Relaxed crystal structures

ErRhGe (Pnma), relaxed in r2SCAN:
{"group": "Pnma", "cell": {"a": 6.851, "b": 4.262, "c": 7.483}, "sites": [["Er", "4c", 0.0028, 0.25, 0.6961], ["Rh", "4c", 0.1546, 0.25, 0.067], ["Ge", "4c", 0.2869, 0.25, 0.3942]]}

ErRhGeH (Pnma), relaxed in r2SCAN:
{"group": "Pnma", "cell": {"a": 6.923, "b": 4.218, "c": 7.818}, "sites": [["Er", "4c", -0.0062, 0.25, 0.6997], ["Rh", "4c", 0.2078, 0.25, 0.0909], ["Ge", "4c", 0.3304, 0.25, 0.4133], ["H", "4c", 0.449, 0.25, 0.0743]]}

Er2RhPd (P4/mmm), relaxed in r2SCAN:
{"group": "P4/mmm", "cell": {"a": 4.852, "c": 3.366}, "sites": [["Er", "2e", 0, 0.5, 0.5], ["Rh", "1a", 0, 0, 0], ["Pd", "1c", 0.5, 0.5, 0]]}

Er2RhPdH (P4/mmm), relaxed in r2SCAN:
{"group": "P4/mmm", "cell": {"a": 4.861, "c": 3.514}, "sites": [["Er", "2e", 0, 0.5, 0.5], ["Rh", "1a", 0, 0, 0], ["Pd", "1c", 0.5, 0.5, 0], ["H", "1b", 0, 0, 0.5]]}

Er2RhPt (P4/mmm), relaxed in r2SCAN:
{"group": "P4/mmm", "cell": {"a": 4.81, "c": 3.41}, "sites": [["Er", "2e", 0, 0.5, 0.5], ["Rh", "1a", 0, 0, 0], ["Pt", "1c", 0.5, 0.5, 0]]}

Er2RhPt (P4/mmm), relaxed in PBE:
{"group": "P4/mmm", "cell": {"a": 4.847, "c": 3.435}, "sites": [["Er", "2e", 0, 0.5, 0.5], ["Rh", "1a", 0, 0, 0], ["Pt", "1c", 0.5, 0.5, 0]]}

Er2RhIr (P4/mmm), relaxed in r2SCAN:
{"group": "P4/mmm", "cell": {"a": 4.778, "c": 3.349}, "sites": [["Er", "2e", 0, 0.5, 0.5], ["Rh", "1a", 0, 0, 0], ["Ir", "1c", 0.5, 0.5, 0]]}

ErRh2Cd (Fm-3m), relaxed in r2SCAN:
{"group": "Fm-3m", "cell": {"a": 6.541}, "sites": [["Er", "4a", 0, 0, 0], ["Cd", "4b", 0.5, 0.5, 0.5], ["Rh", "8c", 0.25, 0.25, 0.25]]}

Er2RhPtH (P4/mmm), relaxed in r2SCAN:
{"group": "P4/mmm", "cell": {"a": 4.835, "c": 3.522}, "sites": [["Er", "2e", 0, 0.5, 0.5], ["Rh", "1a", 0, 0, 0], ["Pt", "1c", 0.5, 0.5, 0], ["H", "1b", 0, 0, 0.5]]}

Er2Rh3Ga (R-3m), relaxed in r2SCAN:
{"group": "R-3m", "cell": {"a": 5.554, "c": 11.698}, "sites": [["Er", "6c", 0, 0, 0.3692], ["Rh", "9d", 0.5, 0, 0.5], ["Ga", "3a", 0, 0, 0]]}

Er2Rh3Si (R-3m), relaxed in r2SCAN:
{"group": "R-3m", "cell": {"a": 5.521, "c": 11.475}, "sites": [["Er", "6c", 0, 0, 0.3701], ["Rh", "9d", 0.5, 0, 0.5], ["Si", "3a", 0, 0, 0]]}

Er2Rh3SiH2 (Cm), relaxed in r2SCAN:
{"group": "Cm", "cell": {"a": 8.481, "b": 5.558, "c": 5.307, "beta": 119.8}, "sites": [["Er", "2a", 0, 0, 0], ["Er", "2a", 0.2442, 0, 0.7032], ["Rh", "2a", 0.6196, 0, 0.8234], ["Rh", "4b", 0.3576, 0.2508, 0.2999], ["Si", "2a", 0.6134, 0, 0.3214], ["H", "4b", 0.4669, 0.2361, 0.6746]]}

Er2Rh3Ge (R-3m), relaxed in r2SCAN:
{"group": "R-3m", "cell": {"a": 5.539, "c": 11.702}, "sites": [["Er", "6c", 0, 0, 0.3703], ["Rh", "9d", 0.5, 0, 0.5], ["Ge", "3a", 0, 0, 0]]}
